Relaxed point defects in SiCaN2 (I-42d)

Each is one defect in a periodic cell, named by the atoms that it adds and removes. Nearby atoms may have rearranged, and its site needn't be the most stable one. Unless it was free, the lattice is the bulk crystal's, which may come from another functional.

One N vacancy (Ca16N31Si16, net moment 1 μB), relaxed in r2SCAN:
63
Lattice="5.23 5.23 -7.0083 5.23 5.23 7.0083 5.23 -5.23 7.0083" pbc="T T T"
Si 5.221 5.2 -6.853
N 6.51 3.372 -4.376
N 7.062 6.556 -2.627
Ca 5.241 2.589 -1.811
Si 7.843 5.23 -1.778
N 9.185 6.012 -0.965
N 3.929 0.798 -0.858
N 6.535 4.468 -0.896
N 9.163 0.748 -0.8
Ca 7.813 7.796 -0.112
Si 5.236 0.016 -0.001
Si 5.238 5.22 0.003
Si 10.44 5.266 -0.009
Ca 7.851 2.651 0.056
N 9.635 8.996 0.779
N 6.02 1.308 0.876
N 4.474 3.92 0.891
N 9.635 4.079 0.973
Si 10.451 2.645 1.597
Ca 2.605 -0.037 1.742
Ca 7.851 -0.036 1.696
Si 5.236 2.599 1.754
Si 10.44 7.809 1.761
Ca 7.813 5.279 1.865
N 11.838 3.296 2.478
N 6.535 -1.853 2.648
N 3.929 1.817 2.61
N 9.163 1.867 2.552
N 6.533 3.38 2.638
N 9.185 7.063 2.717
Ca 10.489 5.157 3.422
Si 7.843 -2.615 3.53
Ca 10.442 0.016 3.523
Si 2.632 2.594 3.476
Si 7.86 2.618 3.488
Ca 5.241 0.026 3.563
N 3.37 -1.306 4.349
N 8.6 -1.309 4.411
N 7.107 1.329 4.393
N 8.605 3.928 4.395
N 7.062 6.519 4.379
N 12.337 6.516 4.367
Ca 5.212 -2.631 5.237
Si 7.835 0.006 5.272
Ca 10.427 2.615 5.306
Ca 5.259 2.688 5.338
Si 13.09 5.227 5.273
Si 7.862 5.251 5.285
N 6.51 -0.757 6.128
N 11.763 4.465 6.122
N 9.14 0.758 6.165
N 6.608 4.549 6.282
Ca 7.835 -2.578 7.019
Ca 7.855 2.612 7.052
N 6.004 1.308 7.884
N 11.227 1.308 7.884
N 9.704 3.925 7.869
Ca 7.855 0.003 8.717
Si 10.468 2.626 8.758
N 9.14 1.857 9.604
Ca 10.427 0 10.462
Si 7.835 2.609 10.497
N 8.605 -1.313 11.374
